Relaxed structures from a DFT study of AlCl3 adsorbed on amorphous Si3N4 with 4.3 F and 4.3 NH per nm²

They can include metastable forms and reference structures, such as a clean host or a free molecule. Learned potentials proposed many of the starting structures, and made any amorphous part.

A slab (AlCl3F5H18N41Si31), relaxed in r2SCAN+rVV10 with the first 39 atoms held:
99
Lattice="10.7284 0 0 0.5929 10.8538 0 0 0 30" pbc="T T F"
H 2.188 4.547 5
H 5.754 2.33 5.18
H 10.494 4.261 5.169
H 3.997 7.335 5.398
H 6.981 8.052 5.417
H 3.483 2.948 5.589
H 6.258 10.457 5.727
H 5.228 4.859 5.786
Si 1.007 4.577 5.898
H 1.956 8.568 6.009
H 10.335 1.802 6.179
N 3.734 6.919 6.282
Si 5.192 1.868 6.478
N 3.711 2.662 6.536
N 8.811 6.255 6.483
H 2.967 10.382 6.474
N 5.474 0.144 6.553
H 8.732 0.884 6.606
H 11.187 8.916 6.608
N 0.959 6.191 6.706
Si 7.428 7.49 6.714
N 8.138 0.096 6.828
Si 4.791 5.75 6.882
Si 2.231 7.385 6.867
N 10.335 8.554 7.019
N 1.193 3.546 7.276
Si 10.277 6.88 7.401
N 3.258 10.443 7.433
Si 10.619 2.415 7.501
N 6.178 6.616 7.522
Si 6.697 0.455 7.707
N 6.376 2.136 7.84
Si 2.889 3.427 7.774
Si 9.291 9.658 7.783
Si 8.696 4.95 7.914
N 7.897 8.588 7.904
N 9.094 3.269 7.985
N 3.942 4.813 8.137
N 2.371 7.853 8.543
Si 2.261 0.796 8.622
N 0.536 1.135 8.566
Si 3.487 9.262 8.635
Si 7.494 3.034 8.821
N 9.79 5.962 8.792
N 7.268 4.741 8.878
N 3.086 2.263 8.998
N 4.981 8.641 9.032
Si 6.642 8.918 9.041
Si 6.425 6.202 9.214
N 7.107 10.532 9.349
N 9.648 10.49 9.323
Si 3.934 5.09 9.826
N 3.403 10.554 9.821
Si 10.51 0.273 9.906
Si 1.968 7.05 10.089
N 7.058 7.584 10.08
N 5.01 6.293 10.237
N 2.302 5.331 10.266
N 7.784 2.46 10.423
Si 10.005 5.743 10.458
Si 8.419 10.313 10.53
Si 3.658 2.458 10.627
N 4.653 3.799 10.639
Si 4.699 7.943 10.643
N 11.107 7.043 10.722
N 0.93 9.703 10.688
N 10.498 4.113 10.831
N 3.021 7.987 11.135
N 4.739 1.266 11.211
Si 9.412 2.759 11.244
N 10.471 1.373 11.262
Si 1.431 4.245 11.341
Si 4.367 10.713 11.281
Si 10.623 8.533 11.397
N 8.963 8.843 11.388
Si 6.461 1.736 11.49
H 5 4.081 11.55
N 8.693 6.006 11.528
Si 7.912 7.499 11.532
N 2.207 2.713 11.553
N 5.243 9.274 11.628
Si 2.159 9.36 11.836
N 7.314 0.335 11.882
Si 1.263 1.421 12.222
N 2.902 10.845 12.325
H 8.745 5.489 12.4
H 5.596 9.155 12.569
F 6.311 2.759 12.692
F 8.967 3.045 12.738
H 7.667 0.091 12.804
F 1.417 4.973 12.759
F 6.978 7.552 12.814
N 0.931 8.575 12.901
H 1.227 7.617 13.118
F 0.827 1.856 13.667
Cl 9.799 10.796 14.513
Al 10.892 8.981 14.651
Cl 9.613 7.276 14.788
Cl 1.82 9.021 15.941

A slab (AlCl3F5H18N41Si31), relaxed in r2SCAN+rVV10 with the first 39 atoms held:
99
Lattice="10.7284 0 0 0.5929 10.8538 0 0 0 30" pbc="T T F"
H 2.188 4.547 5
H 5.754 2.33 5.18
H 10.494 4.261 5.169
H 3.997 7.335 5.398
H 6.981 8.052 5.417
H 3.483 2.948 5.589
H 6.258 10.457 5.727
H 5.228 4.859 5.786
Si 1.007 4.577 5.898
H 1.956 8.568 6.009
H 10.335 1.802 6.179
N 3.734 6.919 6.282
Si 5.192 1.868 6.478
N 3.711 2.662 6.536
N 8.811 6.255 6.483
H 2.967 10.382 6.474
N 5.474 0.144 6.553
H 8.732 0.884 6.606
H 11.187 8.916 6.608
N 0.959 6.191 6.706
Si 7.428 7.49 6.714
N 8.138 0.096 6.828
Si 4.791 5.75 6.882
Si 2.231 7.385 6.867
N 10.335 8.554 7.019
N 1.193 3.546 7.276
Si 10.277 6.88 7.401
N 3.258 10.443 7.433
Si 10.619 2.415 7.501
N 6.178 6.616 7.522
Si 6.697 0.455 7.707
N 6.376 2.136 7.84
Si 2.889 3.427 7.774
Si 9.291 9.658 7.783
Si 8.696 4.95 7.914
N 7.897 8.588 7.904
N 9.094 3.269 7.985
N 3.942 4.813 8.137
N 2.371 7.853 8.543
Si 2.27 0.801 8.615
N 0.547 1.14 8.555
Si 3.484 9.266 8.643
Si 7.494 3.034 8.818
N 9.799 5.957 8.796
N 7.269 4.741 8.882
N 3.086 2.274 9.004
N 4.981 8.648 9.039
Si 6.64 8.917 9.041
Si 6.42 6.203 9.211
N 7.106 10.533 9.346
N 9.643 10.517 9.307
Si 3.932 5.096 9.828
N 3.428 10.573 9.809
Si 10.527 0.251 9.882
Si 1.949 7.09 10.11
N 7.059 7.578 10.071
N 5.002 6.302 10.219
N 2.296 5.346 10.29
N 7.786 2.454 10.421
Si 10.009 5.769 10.47
Si 8.428 10.332 10.515
Si 3.672 2.453 10.63
Si 4.681 7.944 10.647
N 0.961 9.676 10.607
N 4.644 3.809 10.656
N 11.097 7.056 10.764
N 10.497 4.124 10.862
N 3.016 8.013 11.133
N 4.753 1.266 11.22
N 10.479 1.362 11.234
Si 9.411 2.732 11.24
Si 1.434 4.205 11.264
Si 4.374 10.707 11.271
N 8.953 8.863 11.366
Si 6.466 1.753 11.5
N 8.698 6.026 11.541
Si 7.914 7.519 11.515
Si 10.632 8.581 11.451
N 2.205 2.703 11.558
H 4.943 4.115 11.58
N 5.264 9.27 11.632
N 7.385 0.389 11.889
Si 2.122 9.37 11.866
Si 1.258 1.387 12.207
H 8.619 5.415 12.343
N 2.925 10.85 12.31
H 5.463 9.106 12.613
F 6.313 2.779 12.697
F 8.979 3.04 12.736
F 1.474 4.884 12.835
F 7.046 7.587 12.847
H 8.002 10.769 12.78
N 0.847 8.823 12.88
Cl 4.329 5.936 13.5
F 0.73 1.775 13.639
H 0.923 8.21 13.682
Al 2.559 5.14 14.354
Cl 2.888 3.271 15.211
Cl 1.343 6.505 15.394

A slab (F5H18N41Si31), relaxed in r2SCAN+rVV10 with the first 39 atoms held:
95
Lattice="10.7284 0 0 0.5929 10.8538 0 0 0 26" pbc="T T F"
H 2.188 4.547 5
H 5.754 2.33 5.18
H 10.494 4.261 5.169
H 3.997 7.335 5.398
H 6.981 8.052 5.417
H 3.483 2.948 5.589
H 6.258 10.457 5.727
H 5.228 4.859 5.786
Si 1.007 4.577 5.898
H 1.956 8.568 6.009
H 10.335 1.802 6.179
N 3.734 6.919 6.282
Si 5.192 1.868 6.478
N 3.711 2.662 6.536
N 8.811 6.255 6.483
H 2.967 10.382 6.474
N 5.474 0.144 6.553
H 8.732 0.884 6.606
H 11.187 8.916 6.608
N 0.959 6.191 6.706
Si 7.428 7.49 6.714
N 8.138 0.096 6.828
Si 4.791 5.75 6.882
Si 2.231 7.385 6.867
N 10.335 8.554 7.019
N 1.193 3.546 7.276
Si 10.277 6.88 7.401
N 3.258 10.443 7.433
Si 10.619 2.415 7.501
N 6.178 6.616 7.522
Si 6.697 0.455 7.707
N 6.376 2.136 7.84
Si 2.889 3.427 7.774
Si 9.291 9.658 7.783
Si 8.696 4.95 7.914
N 7.897 8.588 7.904
N 9.094 3.269 7.985
N 3.942 4.813 8.137
N 2.371 7.853 8.543
Si 2.267 0.8 8.617
N 0.543 1.139 8.56
Si 3.482 9.263 8.637
Si 7.495 3.033 8.816
N 9.793 5.959 8.792
N 7.269 4.739 8.883
N 3.086 2.27 9.003
N 4.98 8.642 9.03
Si 6.64 8.917 9.038
Si 6.419 6.198 9.211
N 7.106 10.531 9.347
N 9.646 10.512 9.313
Si 3.923 5.097 9.827
N 3.425 10.566 9.809
Si 10.527 0.255 9.893
Si 1.955 7.072 10.111
N 7.057 7.578 10.069
N 5.007 6.293 10.238
N 2.296 5.34 10.282
N 7.786 2.449 10.419
Si 10.017 5.752 10.46
Si 8.428 10.327 10.517
Si 3.656 2.457 10.634
N 4.644 3.804 10.643
Si 4.687 7.945 10.637
N 0.96 9.678 10.62
N 11.095 7.056 10.744
N 10.495 4.109 10.829
N 3.026 7.997 11.147
N 4.747 1.269 11.22
Si 9.423 2.743 11.233
N 10.48 1.358 11.255
Si 1.428 4.244 11.345
Si 4.372 10.709 11.267
Si 10.635 8.568 11.441
N 8.953 8.858 11.376
Si 6.465 1.748 11.485
N 8.705 6.022 11.535
Si 7.919 7.51 11.507
N 2.207 2.709 11.568
H 4.987 4.093 11.553
N 5.27 9.274 11.618
N 7.378 0.383 11.888
Si 2.127 9.363 11.863
Si 1.27 1.399 12.212
H 8.636 5.407 12.336
N 2.927 10.843 12.314
H 5.52 9.127 12.587
F 6.311 2.775 12.691
F 8.976 3.043 12.73
F 1.399 4.936 12.783
F 7.032 7.563 12.837
H 8.004 10.771 12.781
N 0.857 8.788 12.88
H 0.958 8.104 13.616
F 0.796 1.78 13.669
